Relaxed point defects in Mg2InSbN4 (Pmn21)

Each is one defect in a periodic cell, named by the atoms that it adds and removes. Nearby atoms may have rearranged, and its site needn't be the most stable one. Unless it was free, the lattice is the bulk crystal's, which may come from another functional.

One N vacancy (In8Mg16N31Sb8, charge +3), relaxed in r2SCAN:
63
Lattice="6.8316 5.9431 -5.4866 6.8316 -5.9431 -5.4866 -6.8316 5.9431 -5.4866" pbc="T T T"
N 6.833 4.848 -14.454
Mg 5.111 3.955 -13.76
Mg 8.556 3.955 -13.759
Sb 3.412 6.947 -13.705
N 3.407 1.067 -11.718
N 10.262 1.068 -11.719
N 3.435 6.985 -11.707
N 6.834 0.923 -11.556
N 1.611 3.962 -11.648
N 5.191 3.953 -11.644
N 8.476 3.953 -11.644
N 1.635 9.874 -11.631
Mg 5.11 1.905 -10.976
Mg 8.557 1.905 -10.976
Mg 1.746 2.018 -11.013
Sb 0.002 4.932 -10.961
Mg 1.684 7.896 -10.985
In 3.366 4.971 -10.949
Sb 6.833 4.578 -10.816
N 6.834 -1.048 -8.959
N 0.003 4.888 -8.969
N -1.825 2.018 -8.888
N 1.829 2.018 -8.888
N 5.024 1.988 -8.897
N 8.643 1.988 -8.897
N 6.834 4.881 -8.888
N -1.814 7.931 -8.902
N 1.817 7.931 -8.902
N 3.408 -0.902 -8.801
N 10.258 -0.902 -8.802
N 3.418 5.037 -8.797
In 0.002 1.012 -8.739
In 0.002 6.925 -8.25
Mg 5.126 -1.955 -8.235
Mg 8.541 -1.955 -8.235
Sb 3.424 1.004 -8.218
In 6.834 0.984 -8.228
Mg 5.055 3.936 -8.202
Mg 8.613 3.936 -8.202
Mg -1.696 3.988 -8.233
Mg 1.701 3.988 -8.233
Sb -3.403 6.946 -8.219
Sb 3.407 6.946 -8.219
N 5.226 -1.98 -6.162
N 3.401 1.042 -6.22
N -1.61 4.004 -6.152
N 1.616 4.004 -6.152
N 6.834 0.896 -6.065
N 5.202 3.931 -6.145
N 6.834 -5.059 -5.944
Mg 5.09 -3.924 -5.527
In 3.47 -0.972 -5.462
Mg 5.152 1.952 -5.499
Sb 6.834 4.851 -5.496
In -3.434 5 -5.485
Sb 0.003 4.961 -5.458
In 3.438 5.001 -5.486
Mg -1.988 2.193 -5.393
Mg 1.993 2.194 -5.392
N -1.78 1.974 -3.388
N 1.783 1.974 -3.388
N 3.418 -0.906 -3.31
In 0.002 1.028 -2.657

One N vacancy (In8Mg16N31Sb8, charge +1), loosely relaxed in r2SCAN:
63
Lattice="6.8316 5.9431 -5.4866 6.8316 -5.9431 -5.4866 -6.8316 5.9431 -5.4866" pbc="T T T"
N 6.847 4.882 -14.447
Mg 5.118 3.949 -13.727
Mg 8.564 3.957 -13.724
Sb 3.398 6.955 -13.694
N 3.442 1.04 -11.713
N 10.251 1.056 -11.698
N 3.424 7.007 -11.701
N 8.454 3.944 -11.637
N 1.63 3.964 -11.597
N 5.235 3.953 -11.64
N 1.625 9.9 -11.637
N 6.836 0.901 -11.542
Mg 1.698 1.967 -11.304
Mg 5.133 1.977 -10.97
Mg 8.537 1.974 -10.977
Sb -0.002 4.937 -10.956
Sb 6.85 4.909 -10.955
In 3.447 4.973 -10.977
Mg 1.705 7.921 -10.987
Sb 0.013 10.86 -10.965
N 6.84 -1.057 -8.956
N 0.002 4.88 -8.955
N 6.836 4.881 -8.959
N -1.802 1.993 -8.889
N 4.979 1.994 -8.885
N 8.622 1.984 -8.884
N -1.801 7.927 -8.912
N 1.805 7.929 -8.894
N 3.414 -0.877 -8.782
N 10.259 -0.901 -8.793
N 3.439 5.056 -8.799
Mg 5.119 -1.955 -8.235
Mg 8.553 -1.956 -8.235
In -0.086 0.918 -8.188
In 6.791 0.986 -8.236
Sb 3.296 1.064 -8.239
Mg -1.713 3.969 -8.234
Mg 5.124 3.961 -8.234
Mg 8.556 3.965 -8.243
Mg 1.722 4.165 -8.169
Sb -3.391 6.932 -8.233
In -0.004 6.945 -8.23
Sb 3.421 6.977 -8.209
N 3.4 1.07 -6.225
N 5.236 -1.993 -6.147
N 6.836 0.901 -6.059
N 1.618 3.942 -6.139
N -1.606 3.956 -6.145
N 5.23 3.958 -6.143
N 6.827 -5.047 -6.048
N 0.014 0.905 -6.043
Mg 5.128 -3.959 -5.496
In 3.425 -0.973 -5.526
Mg -1.704 1.992 -5.491
Mg 5.124 1.973 -5.526
Sb -0.004 4.933 -5.464
In -3.404 4.952 -5.464
In 3.432 4.963 -5.478
Mg 1.716 1.979 -5.446
N -1.803 2.004 -3.402
N 3.425 -0.911 -3.34
N 1.807 1.991 -3.341
In -0.022 0.972 -2.766

One N vacancy (In8Mg16N31Sb8, charge +2, atomic moments summing to 0.6 μB), loosely relaxed in r2SCAN:
63
Lattice="6.8316 5.9431 -5.4866 6.8316 -5.9431 -5.4866 -6.8316 5.9431 -5.4866" pbc="T T T"
N 6.833 4.833 -14.456
Mg 8.556 3.95 -13.724
Mg 5.111 3.95 -13.724
Sb 3.406 6.939 -13.702
N 3.424 1.07 -11.708
N 10.244 1.071 -11.708
N 3.426 6.983 -11.705
N 1.629 9.878 -11.652
N 6.834 0.909 -11.557
N 1.612 3.958 -11.638
N 5.215 3.963 -11.624
N 8.453 3.962 -11.624
Mg 1.742 2.006 -11.007
Mg 5.141 1.959 -10.976
Mg 8.526 1.959 -10.976
Sb 0.003 4.929 -10.956
In 3.397 4.952 -10.957
Mg 1.689 7.903 -10.986
Sb 6.834 4.893 -10.93
N 6.834 -1.054 -8.955
N 0.002 4.882 -8.962
N -1.821 2.004 -8.88
N 1.826 2.004 -8.88
N 5.025 1.98 -8.893
N 8.642 1.98 -8.893
N 6.834 4.888 -8.927
N -1.812 7.931 -8.9
N 1.815 7.93 -8.9
N 3.409 -0.909 -8.806
N 10.258 -0.909 -8.806
N 3.412 5.034 -8.792
In 0.002 0.987 -8.672
Mg 5.125 -1.965 -8.231
Mg 8.542 -1.965 -8.23
Sb 3.432 0.995 -8.215
In 6.834 0.983 -8.228
Mg 5.094 3.95 -8.249
Mg 8.573 3.95 -8.248
Mg -1.701 3.98 -8.229
Mg 1.706 3.979 -8.229
Sb -3.402 6.944 -8.213
In 0.002 6.924 -8.248
Sb 3.405 6.944 -8.212
N 5.225 -1.984 -6.152
N 3.411 1.04 -6.218
N 5.207 3.935 -6.166
N 6.834 0.895 -6.061
N -1.606 3.979 -6.143
N 1.612 3.98 -6.144
N 6.834 -5.059 -5.948
Mg 5.094 -3.937 -5.521
In 3.44 -0.991 -5.471
Mg 5.147 1.96 -5.5
Sb 6.833 4.855 -5.498
In -3.431 4.99 -5.493
Sb 0.003 4.953 -5.457
In 3.436 4.99 -5.493
Mg -1.941 2.141 -5.401
Mg 1.946 2.141 -5.401
N -1.784 1.974 -3.379
N 1.788 1.974 -3.379
N 3.424 -0.908 -3.306
In 0.002 0.984 -2.668

One N vacancy (In8Mg16N31Sb8, charge -1), loosely relaxed in r2SCAN:
63
Lattice="6.8316 5.9431 -5.4866 6.8316 -5.9431 -5.4866 -6.8316 5.9431 -5.4866" pbc="T T T"
N 6.833 4.984 -14.379
Mg 5.14 3.981 -13.694
Mg 8.526 3.981 -13.694
Sb 3.425 6.948 -13.718
N 3.406 1.08 -11.731
N 10.26 1.078 -11.731
N 1.609 3.96 -11.658
N 3.433 6.983 -11.708
N 6.833 0.896 -11.55
N 5.232 3.911 -11.609
N 8.438 3.908 -11.61
N 1.6 9.909 -11.595
Mg 1.698 1.988 -11
Mg 5.131 1.97 -10.973
Mg 8.536 1.968 -10.973
Sb 0.002 4.93 -10.969
In 3.44 4.92 -10.984
Mg 1.707 7.922 -10.986
Sb 6.836 4.982 -10.917
Sb 0.001 10.905 -10.893
N 6.833 -1.071 -8.972
N 0.001 4.885 -8.968
N -1.856 2.013 -8.945
N 1.856 2.012 -8.942
N 5.034 1.964 -8.876
N 8.63 1.964 -8.876
N 6.833 4.789 -8.877
N -1.808 7.942 -8.9
N 1.809 7.942 -8.9
N 3.419 -0.918 -8.795
N 10.247 -0.919 -8.794
N 3.42 5.035 -8.801
Mg 5.126 -1.997 -8.261
Mg 8.54 -1.997 -8.261
Mg -1.715 3.962 -8.254
Mg 1.718 3.961 -8.254
Sb 3.408 1.004 -8.231
In 6.832 0.971 -8.232
Mg 5.112 3.934 -8.209
Mg 8.553 3.934 -8.21
In 0.001 6.931 -8.24
Sb 3.424 6.955 -8.243
In -0.001 1.152 -8.036
N 5.228 -1.983 -6.172
N 3.401 1.039 -6.22
N -1.635 3.993 -6.16
N 1.638 3.991 -6.16
N 6.833 -5.028 -6.062
N 6.833 0.906 -6.051
N 5.234 3.966 -6.107
Mg 5.135 -3.955 -5.515
In 3.397 -1.024 -5.497
Mg -1.75 2.046 -5.543
Mg 1.75 2.043 -5.543
Mg 5.127 1.979 -5.499
Sb 0.002 4.927 -5.484
In -3.435 4.992 -5.487
In 3.438 4.991 -5.486
N -1.771 1.964 -3.461
N 1.773 1.964 -3.461
N 3.413 -0.908 -3.314
Sb 3.409 1.013 -2.756
In 0.001 0.903 -2.737

One N vacancy (In8Mg16N31Sb8, atomic moments summing to 0.6 μB), loosely relaxed in r2SCAN:
63
Lattice="6.8316 5.9431 -5.4866 6.8316 -5.9431 -5.4866 -6.8316 5.9431 -5.4866" pbc="T T T"
N 6.842 4.941 -14.43
Mg 5.129 3.983 -13.729
Mg 8.559 3.992 -13.722
N 10.241 1.048 -11.703
N 3.43 1.053 -11.696
N 3.41 6.993 -11.694
N 1.622 3.942 -11.587
N 5.229 3.947 -11.643
N 8.449 3.946 -11.633
N 1.619 9.906 -11.631
N 6.841 0.888 -11.546
Mg 1.675 1.951 -11.183
Mg 5.151 1.977 -10.965
Mg 8.533 1.976 -10.972
Sb 6.84 4.93 -10.974
In 3.441 4.96 -10.972
Mg 1.704 7.925 -10.98
Sb -0.006 4.926 -10.942
Sb 0.008 10.874 -10.942
N 6.846 -1.083 -8.958
N 6.836 4.885 -8.971
N -1.877 2.003 -8.903
N 5.097 1.994 -8.884
N 8.616 1.981 -8.88
N -0.014 4.901 -8.946
N -1.807 7.945 -8.9
N 1.804 7.945 -8.887
N 3.439 -0.88 -8.775
N 10.24 -0.912 -8.791
N 3.409 5.024 -8.79
In 0.012 1.102 -8.263
Sb 3.375 1.1 -8.277
Mg 5.119 -1.975 -8.236
Mg 8.552 -1.982 -8.226
In 6.831 0.961 -8.222
Sb 10.22 1.006 -8.208
Mg -1.726 3.96 -8.24
Mg 1.679 4.05 -8.197
Mg 5.139 3.956 -8.232
Mg 8.547 3.965 -8.245
Sb -3.399 6.947 -8.222
In -0.004 6.952 -8.232
Sb 3.408 6.957 -8.213
N 3.422 1.069 -6.24
N 6.814 -5.05 -6.076
N 5.234 -1.999 -6.146
N 0 0.905 -6.056
N 1.618 3.934 -6.143
N -1.612 3.953 -6.147
N 5.231 3.959 -6.134
N 6.844 0.89 -6.043
Mg 5.117 -3.968 -5.491
In 3.422 -0.963 -5.531
Mg -1.706 1.976 -5.505
Mg 1.714 1.96 -5.479
Mg 5.129 1.972 -5.519
Sb -0.001 4.919 -5.467
In -3.406 4.954 -5.454
In 3.424 4.954 -5.48
N -1.816 1.985 -3.409
N 1.807 1.986 -3.368
N 3.418 -0.896 -3.335
In -0.018 0.97 -2.778
